Relaxed structures from a DFT study of these cases:
- SiCl4 adsorbed on Si(100)-(2×1), with one Cl on each dimer atom
- the reaction SiCl4 → SiCl3* + Cl* (opening one of the surface's Si-Si bonds) on Si(100)-(2×1), with one Cl on each dimer atom

They can include metastable forms and reference structures, such as a clean host or a free molecule. Learned potentials proposed many of the starting structures, and made any amorphous part.

A slab (Cl12H16Si57), relaxed in r2SCAN+rVV10 with the first 32 atoms held:
85
Lattice="10.8715 0 0 0 10.8715 0 0 0 30" pbc="T T F"
H 0.805 0.805 6.004
H 6.24 0.804 6
H 1.913 1.913 6.004
H 7.35 1.914 6
H 3.523 3.523 6.004
H 8.958 3.522 6
H 4.63 4.63 6.004
H 10.068 4.632 6
H 0.804 6.24 6
H 6.241 6.241 6.004
H 7.348 7.348 6.004
H 1.914 7.35 6
H 3.522 8.958 6
H 8.959 8.959 6.004
H 4.632 10.068 6
H 10.066 10.066 6.004
Si 0 0 6.927
Si 5.436 0 6.927
Si 2.718 2.718 6.927
Si 8.154 2.718 6.927
Si 0 5.436 6.927
Si 5.436 5.436 6.927
Si 2.718 8.154 6.927
Si 8.154 8.154 6.927
Si 4.077 1.359 8.286
Si 9.513 1.359 8.286
Si 1.359 4.077 8.286
Si 6.795 4.077 8.286
Si 4.077 6.795 8.286
Si 9.513 6.795 8.286
Si 1.359 9.513 8.286
Si 6.795 9.513 8.286
Si 8.133 0.022 9.644
Si 5.458 2.696 9.642
Si 10.85 2.74 9.643
Si 8.176 5.414 9.642
Si 2.696 5.458 9.643
Si 0.021 8.133 9.643
Si 5.414 8.176 9.643
Si 2.74 10.85 9.642
Si 1.358 1.357 10.921
Si 4.077 4.077 10.92
Si 6.797 6.796 10.92
Si 9.513 9.513 10.926
Si 6.795 1.359 11.078
Si 9.512 4.077 11.077
Si 1.358 6.796 11.077
Si 4.077 9.514 11.077
Si 0.001 0.001 12.248
Si 2.717 2.716 12.239
Si 5.438 5.437 12.239
Si 8.153 8.153 12.248
Si 5.436 0 12.475
Si 8.154 2.718 12.475
Si 10.87 5.437 12.473
Si 2.717 8.156 12.473
Si 9.579 1.295 13.728
Si 4.01 1.426 13.722
Si 1.424 4.009 13.716
Si 6.728 4.144 13.722
Si 4.145 6.73 13.716
Si 9.447 6.859 13.73
Si 6.859 9.447 13.728
Si 1.295 9.579 13.73
Si 2.215 0.507 14.94
Si 0.505 2.218 14.939
Si 4.931 3.223 14.933
Si 3.218 4.935 14.922
Si 7.647 5.939 14.94
Si 5.936 7.649 14.939
Si 10.368 8.657 14.942
Si 8.657 10.368 14.94
Cl 2.684 5.469 16.837
Cl 2.714 0.019 16.878
Cl 0.019 2.722 16.875
Cl 5.441 2.714 16.86
Cl 8.135 5.44 16.878
Cl 5.432 8.134 16.875
Cl 10.862 8.163 16.879
Cl 8.161 10.865 16.875
Cl 2.911 2.887 19.581
Cl 5.237 5.246 19.592
Cl 2.103 6.006 20.313
Si 3.541 4.589 20.475
Cl 3.902 4.224 22.431

A slab (Cl12H16Si57), relaxed in r2SCAN+rVV10 with the first 32 atoms held:
85
Lattice="10.8715 0 0 0 10.8715 0 0 0 30" pbc="T T F"
H 0.805 0.805 6.004
H 6.24 0.804 6
H 1.913 1.913 6.004
H 7.35 1.914 6
H 3.523 3.523 6.004
H 8.958 3.522 6
H 4.63 4.63 6.004
H 10.068 4.632 6
H 0.804 6.24 6
H 6.241 6.241 6.004
H 7.348 7.348 6.004
H 1.914 7.35 6
H 3.522 8.958 6
H 8.959 8.959 6.004
H 4.632 10.068 6
H 10.066 10.066 6.004
Si 0 0 6.927
Si 5.436 0 6.927
Si 2.718 2.718 6.927
Si 8.154 2.718 6.927
Si 0 5.436 6.927
Si 5.436 5.436 6.927
Si 2.718 8.154 6.927
Si 8.154 8.154 6.927
Si 4.077 1.359 8.286
Si 9.513 1.359 8.286
Si 1.359 4.077 8.286
Si 6.795 4.077 8.286
Si 4.077 6.795 8.286
Si 9.513 6.795 8.286
Si 1.359 9.513 8.286
Si 6.795 9.513 8.286
Si 8.132 0.022 9.644
Si 5.458 2.696 9.642
Si 10.85 2.74 9.643
Si 8.176 5.414 9.641
Si 2.696 5.458 9.643
Si 0.022 8.132 9.642
Si 5.414 8.176 9.643
Si 2.74 10.85 9.642
Si 1.359 1.358 10.922
Si 4.078 4.076 10.922
Si 6.797 6.795 10.921
Si 9.513 9.512 10.923
Si 6.793 1.359 11.078
Si 9.511 4.077 11.077
Si 1.359 6.796 11.077
Si 4.077 9.515 11.077
Si 2.719 2.717 12.243
Si 5.44 5.435 12.241
Si 8.153 8.154 12.245
Si 0.001 10.869 12.244
Si 5.435 0.001 12.477
Si 8.151 2.719 12.474
Si 10.869 5.438 12.471
Si 2.717 8.157 12.472
Si 9.576 1.292 13.72
Si 4.01 1.426 13.729
Si 1.421 4.012 13.717
Si 6.729 4.143 13.729
Si 4.145 6.732 13.714
Si 9.447 6.861 13.727
Si 6.86 9.447 13.726
Si 1.294 9.579 13.73
Si 2.21 0.509 14.941
Si 0.498 2.218 14.93
Si 4.926 3.227 14.941
Si 3.218 4.939 14.921
Si 7.65 5.94 14.941
Si 5.937 7.649 14.938
Si 10.368 8.657 14.942
Si 8.657 10.369 14.938
Cl 2.715 5.475 16.843
Cl 2.698 0.023 16.882
Cl 8.155 0.001 16.87
Cl 5.407 2.747 16.884
Cl 10.859 2.726 16.857
Cl 8.15 5.444 16.877
Cl 5.433 8.145 16.872
Cl 10.861 8.155 16.877
Cl 0.154 5.251 19.492
Cl 2.471 2.886 19.604
Cl 3.236 5.997 20.412
Si 1.794 4.579 20.474
Cl 1.308 4.198 22.399

A slab (Cl12H16Si57), relaxed in r2SCAN+rVV10 with the first 32 atoms held:
85
Lattice="10.8715 0 0 0 10.8715 0 0 0 30" pbc="T T F"
H 0.805 0.805 6.004
H 6.24 0.804 6
H 1.913 1.913 6.004
H 7.35 1.914 6
H 3.523 3.523 6.004
H 8.958 3.522 6
H 4.63 4.63 6.004
H 10.068 4.632 6
H 0.804 6.24 6
H 6.241 6.241 6.004
H 7.348 7.348 6.004
H 1.914 7.35 6
H 3.522 8.958 6
H 8.959 8.959 6.004
H 4.632 10.068 6
H 10.066 10.066 6.004
Si 0 0 6.927
Si 5.436 0 6.927
Si 2.718 2.718 6.927
Si 8.154 2.718 6.927
Si 0 5.436 6.927
Si 5.436 5.436 6.927
Si 2.718 8.154 6.927
Si 8.154 8.154 6.927
Si 4.077 1.359 8.286
Si 9.513 1.359 8.286
Si 1.359 4.077 8.286
Si 6.795 4.077 8.286
Si 4.077 6.795 8.286
Si 9.513 6.795 8.286
Si 1.359 9.513 8.286
Si 6.795 9.513 8.286
Si 8.133 0.021 9.644
Si 5.457 2.697 9.643
Si 10.85 2.74 9.642
Si 8.176 5.414 9.642
Si 2.696 5.458 9.643
Si 0.022 8.132 9.644
Si 5.414 8.176 9.642
Si 2.74 10.85 9.643
Si 1.358 1.359 10.921
Si 4.076 4.078 10.923
Si 6.795 6.796 10.921
Si 9.513 9.512 10.924
Si 6.795 1.359 11.077
Si 9.513 4.077 11.076
Si 1.359 6.795 11.079
Si 4.077 9.512 11.076
Si 0.002 0 12.245
Si 2.715 2.718 12.243
Si 5.435 5.439 12.243
Si 8.154 8.152 12.245
Si 8.155 2.718 12.472
Si -0.001 5.435 12.475
Si 2.719 8.155 12.475
Si 5.436 10.87 12.472
Si 9.579 1.294 13.724
Si 4.009 1.423 13.72
Si 1.423 4.011 13.727
Si 6.731 4.145 13.719
Si 4.143 6.731 13.727
Si 9.447 6.858 13.727
Si 6.86 9.446 13.724
Si 1.296 9.579 13.727
Si 2.216 0.505 14.942
Si 0.502 2.214 14.941
Si 4.932 3.222 14.923
Si 3.222 4.931 14.937
Si 7.649 5.937 14.942
Si 5.94 7.651 14.941
Si 10.37 8.656 14.937
Si 8.66 10.366 14.934
Cl 2.723 0.019 16.877
Cl 0 2.707 16.877
Cl 5.433 2.724 16.855
Cl 2.737 5.416 16.878
Cl 8.137 5.43 16.877
Cl 5.446 8.152 16.877
Cl 10.865 8.16 16.873
Cl 8.164 10.862 16.867
Cl 5.628 0.122 19.488
Cl 7.962 2.462 19.547
Si 6.313 1.748 20.479
Cl 4.882 3.175 20.501
Cl 6.785 1.228 22.374

A slab (Cl12H16Si57), relaxed in r2SCAN+rVV10 with the first 32 atoms held:
85
Lattice="10.8715 0 0 0 10.8715 0 0 0 30" pbc="T T F"
H 0.805 0.805 6.004
H 6.24 0.804 6
H 1.913 1.913 6.004
H 7.35 1.914 6
H 3.523 3.523 6.004
H 8.958 3.522 6
H 4.63 4.63 6.004
H 10.068 4.632 6
H 0.804 6.24 6
H 6.241 6.241 6.004
H 7.348 7.348 6.004
H 1.914 7.35 6
H 3.522 8.958 6
H 8.959 8.959 6.004
H 4.632 10.068 6
H 10.066 10.066 6.004
Si 0 0 6.927
Si 5.436 0 6.927
Si 2.718 2.718 6.927
Si 8.154 2.718 6.927
Si 0 5.436 6.927
Si 5.436 5.436 6.927
Si 2.718 8.154 6.927
Si 8.154 8.154 6.927
Si 4.077 1.359 8.286
Si 9.513 1.359 8.286
Si 1.359 4.077 8.286
Si 6.795 4.077 8.286
Si 4.077 6.795 8.286
Si 9.513 6.795 8.286
Si 1.359 9.513 8.286
Si 6.795 9.513 8.286
Si 8.132 0.022 9.642
Si 5.458 2.696 9.643
Si 10.85 2.74 9.642
Si 8.176 5.415 9.644
Si 2.696 5.457 9.642
Si 0.022 8.132 9.643
Si 5.415 8.175 9.642
Si 2.74 10.85 9.643
Si 1.358 1.36 10.922
Si 4.077 4.078 10.922
Si 6.795 6.796 10.924
Si 9.511 9.513 10.921
Si 6.797 1.359 11.077
Si 9.514 4.077 11.078
Si 1.36 6.793 11.077
Si 4.078 9.512 11.076
Si 10.868 0.001 12.242
Si 2.717 2.719 12.244
Si 5.435 5.437 12.245
Si 8.154 8.154 12.247
Si 8.156 2.718 12.474
Si 0.001 5.435 12.476
Si 2.719 8.151 12.472
Si 5.439 10.87 12.472
Si 9.58 1.294 13.729
Si 4.015 1.425 13.718
Si 1.425 4.01 13.73
Si 6.731 4.144 13.722
Si 4.142 6.729 13.73
Si 9.449 6.86 13.727
Si 6.86 9.447 13.728
Si 1.292 9.576 13.715
Si 2.219 0.497 14.922
Si 0.51 2.209 14.942
Si 4.936 3.22 14.932
Si 3.225 4.928 14.942
Si 7.651 5.939 14.939
Si 5.94 7.65 14.943
Si 10.372 8.657 14.94
Si 8.66 10.367 14.939
Cl 2.718 10.836 16.846
Cl 0.032 2.69 16.886
Cl 5.438 2.713 16.862
Cl 2.736 5.414 16.883
Cl 8.152 5.435 16.872
Cl 0.004 8.161 16.873
Cl 5.446 8.15 16.878
Cl 8.163 10.864 16.876
Cl 5.443 0.104 19.407
Cl 3.044 2.356 19.759
Cl 2.433 10.036 20.374
Si 3.817 0.636 20.488
Cl 4.358 0.902 22.418

A slab (Cl12H16Si57), relaxed in r2SCAN+rVV10 with the first 32 atoms held:
85
Lattice="10.8715 0 0 0 10.8715 0 0 0 30" pbc="T T F"
H 0.805 0.805 6.004
H 6.24 0.804 6
H 1.913 1.913 6.004
H 7.35 1.914 6
H 3.523 3.523 6.004
H 8.958 3.522 6
H 4.63 4.63 6.004
H 10.068 4.632 6
H 0.804 6.24 6
H 6.241 6.241 6.004
H 7.348 7.348 6.004
H 1.914 7.35 6
H 3.522 8.958 6
H 8.959 8.959 6.004
H 4.632 10.068 6
H 10.066 10.066 6.004
Si 0 0 6.927
Si 5.436 0 6.927
Si 2.718 2.718 6.927
Si 8.154 2.718 6.927
Si 0 5.436 6.927
Si 5.436 5.436 6.927
Si 2.718 8.154 6.927
Si 8.154 8.154 6.927
Si 4.077 1.359 8.286
Si 9.513 1.359 8.286
Si 1.359 4.077 8.286
Si 6.795 4.077 8.286
Si 4.077 6.795 8.286
Si 9.513 6.795 8.286
Si 1.359 9.513 8.286
Si 6.795 9.513 8.286
Si 8.132 0.022 9.644
Si 5.458 2.696 9.642
Si 10.85 2.74 9.643
Si 8.176 5.414 9.641
Si 2.696 5.458 9.643
Si 0.022 8.133 9.643
Si 5.414 8.176 9.643
Si 2.74 10.85 9.642
Si 1.359 1.358 10.921
Si 4.078 4.076 10.921
Si 6.797 6.795 10.92
Si 9.513 9.512 10.923
Si 6.794 1.359 11.078
Si 9.511 4.077 11.076
Si 1.359 6.796 11.076
Si 4.077 9.515 11.077
Si 0.001 -0.001 12.245
Si 2.719 2.716 12.241
Si 5.44 5.435 12.24
Si 8.153 8.154 12.246
Si 5.435 0.001 12.477
Si 8.152 2.719 12.475
Si 10.869 5.438 12.471
Si 2.717 8.157 12.472
Si 9.577 1.293 13.722
Si 4.01 1.426 13.729
Si 1.422 4.01 13.714
Si 6.729 4.143 13.727
Si 4.146 6.732 13.714
Si 9.447 6.861 13.726
Si 6.86 9.446 13.727
Si 1.293 9.579 13.728
Si 2.211 0.508 14.94
Si 0.5 2.219 14.934
Si 4.927 3.228 14.939
Si 3.217 4.938 14.918
Si 7.651 5.939 14.941
Si 5.938 7.648 14.939
Si 10.368 8.657 14.942
Si 8.657 10.369 14.938
Cl 2.705 5.471 16.837
Cl 2.704 0.012 16.878
Cl 8.156 0.001 16.87
Cl 5.409 2.749 16.883
Cl 10.865 2.732 16.861
Cl 8.151 5.444 16.876
Cl 5.433 8.14 16.874
Cl 10.862 8.155 16.877
Cl 2.576 2.701 19.541
Cl 0.475 5.252 19.683
Cl 3.688 5.715 20.314
Si 2.138 4.428 20.495
Cl 1.807 4.051 22.453

A slab (Cl12H16Si57), relaxed in r2SCAN+rVV10 with the first 32 atoms held:
85
Lattice="10.8715 0 0 0 10.8715 0 0 0 30" pbc="T T F"
H 0.805 0.805 6.004
H 6.24 0.804 6
H 1.913 1.913 6.004
H 7.35 1.914 6
H 3.523 3.523 6.004
H 8.958 3.522 6
H 4.63 4.63 6.004
H 10.068 4.632 6
H 0.804 6.24 6
H 6.241 6.241 6.004
H 7.348 7.348 6.004
H 1.914 7.35 6
H 3.522 8.958 6
H 8.959 8.959 6.004
H 4.632 10.068 6
H 10.066 10.066 6.004
Si 0 0 6.927
Si 5.436 0 6.927
Si 2.718 2.718 6.927
Si 8.154 2.718 6.927
Si 0 5.436 6.927
Si 5.436 5.436 6.927
Si 2.718 8.154 6.927
Si 8.154 8.154 6.927
Si 4.077 1.359 8.286
Si 9.513 1.359 8.286
Si 1.359 4.077 8.286
Si 6.795 4.077 8.286
Si 4.077 6.795 8.286
Si 9.513 6.795 8.286
Si 1.359 9.513 8.286
Si 6.795 9.513 8.286
Si 8.132 0.022 9.642
Si 5.458 2.697 9.642
Si 10.849 2.74 9.643
Si 8.175 5.415 9.644
Si 2.696 5.458 9.642
Si 0.022 8.132 9.643
Si 5.415 8.175 9.644
Si 2.74 10.85 9.643
Si 1.359 1.359 10.92
Si 4.079 4.079 10.92
Si 6.795 6.795 10.926
Si 9.51 9.511 10.921
Si 6.796 1.36 11.077
Si 9.512 4.078 11.078
Si 1.359 6.795 11.077
Si 4.078 9.512 11.077
Si 10.869 0 12.24
Si 2.719 2.721 12.238
Si 5.436 5.436 12.248
Si 8.154 8.154 12.249
Si 5.438 0 12.473
Si 8.153 2.719 12.475
Si 0 5.437 12.475
Si 2.719 8.152 12.473
Si 9.579 1.293 13.722
Si 4.012 1.428 13.716
Si 1.426 4.011 13.721
Si 6.729 4.142 13.73
Si 4.141 6.73 13.729
Si 9.448 6.861 13.731
Si 6.86 9.449 13.73
Si 1.291 9.578 13.717
Si 2.217 0.503 14.922
Si 0.505 2.215 14.932
Si 4.93 3.22 14.941
Si 3.22 4.931 14.94
Si 7.649 5.94 14.943
Si 5.938 7.652 14.942
Si 10.371 8.66 14.942
Si 8.66 10.37 14.94
Cl 2.749 10.843 16.838
Cl 0 2.724 16.86
Cl 5.413 2.716 16.878
Cl 2.717 5.421 16.876
Cl 8.14 5.448 16.881
Cl 5.443 8.146 16.878
Cl 0 8.177 16.88
Cl 8.173 10.867 16.879
Cl 0.115 0.125 19.557
Cl 2.471 2.45 19.674
Cl 3.227 10.164 20.293
Si 1.807 0.723 20.491
Cl 1.424 1.013 22.455

A slab (Cl12H16Si57), relaxed in r2SCAN+rVV10 with the first 32 atoms held:
85
Lattice="10.8715 0 0 0 10.8715 0 0 0 30" pbc="T T F"
H 0.805 0.805 6.004
H 6.24 0.804 6
H 1.913 1.913 6.004
H 7.35 1.914 6
H 3.523 3.523 6.004
H 8.958 3.522 6
H 4.63 4.63 6.004
H 10.068 4.632 6
H 0.804 6.24 6
H 6.241 6.241 6.004
H 7.348 7.348 6.004
H 1.914 7.35 6
H 3.522 8.958 6
H 8.959 8.959 6.004
H 4.632 10.068 6
H 10.066 10.066 6.004
Si 0 0 6.927
Si 5.436 0 6.927
Si 2.718 2.718 6.927
Si 8.154 2.718 6.927
Si 0 5.436 6.927
Si 5.436 5.436 6.927
Si 2.718 8.154 6.927
Si 8.154 8.154 6.927
Si 4.077 1.359 8.286
Si 9.513 1.359 8.286
Si 1.359 4.077 8.286
Si 6.795 4.077 8.286
Si 4.077 6.795 8.286
Si 9.513 6.795 8.286
Si 1.359 9.513 8.286
Si 6.795 9.513 8.286
Si 8.131 0.016 9.631
Si 0.003 2.729 9.622
Si 5.447 2.693 9.644
Si 8.161 5.428 9.642
Si 2.701 5.459 9.642
Si 0.03 8.121 9.641
Si 5.408 8.172 9.651
Si 2.734 10.87 9.669
Si 4.063 4.073 10.933
Si 9.51 9.503 10.9
Si 1.366 1.399 10.975
Si 9.553 4.085 11.004
Si 6.764 6.782 10.954
Si 6.783 1.34 11.06
Si 1.384 6.799 11.084
Si 4.069 9.506 11.092
Si 8.117 8.188 12.23
Si 0.017 10.833 12.224
Si 8.242 2.682 12.347
Si 2.667 2.839 12.336
Si 5.435 5.364 12.294
Si 10.859 5.443 12.438
Si 5.404 0.017 12.493
Si 2.756 8.116 12.518
Si 6.895 4.073 13.623
Si 9.439 6.875 13.644
Si 9.587 1.266 13.658
Si 3.934 1.467 13.729
Si 1.286 9.551 13.737
Si 4.173 6.641 13.81
Si 6.84 9.466 13.752
Si 1.345 4.127 13.869
Si 0.435 2.209 14.937
Si 5.475 2.769 14.935
Si 7.722 5.894 14.889
Si 6.005 7.609 14.946
Si 10.294 8.652 14.897
Si 8.67 10.38 14.928
Si 2.165 0.495 14.96
Si 2.675 5.554 15.33
Cl 2.191 7.509 15.961
Cl 6.13 1.309 16.198
Cl 5.145 4.299 16.316
Cl 10.55 2.567 16.81
Cl 8.297 5.32 16.779
Cl 10.265 8.117 16.888
Cl 5.663 8.15 16.902
Cl 2.639 10.723 16.86
Cl 8.571 10.72 16.96
Si 2.513 4.89 17.643
Cl 2.791 2.91 18.054
Cl 0.658 5.396 18.315
Cl 3.821 5.953 18.795
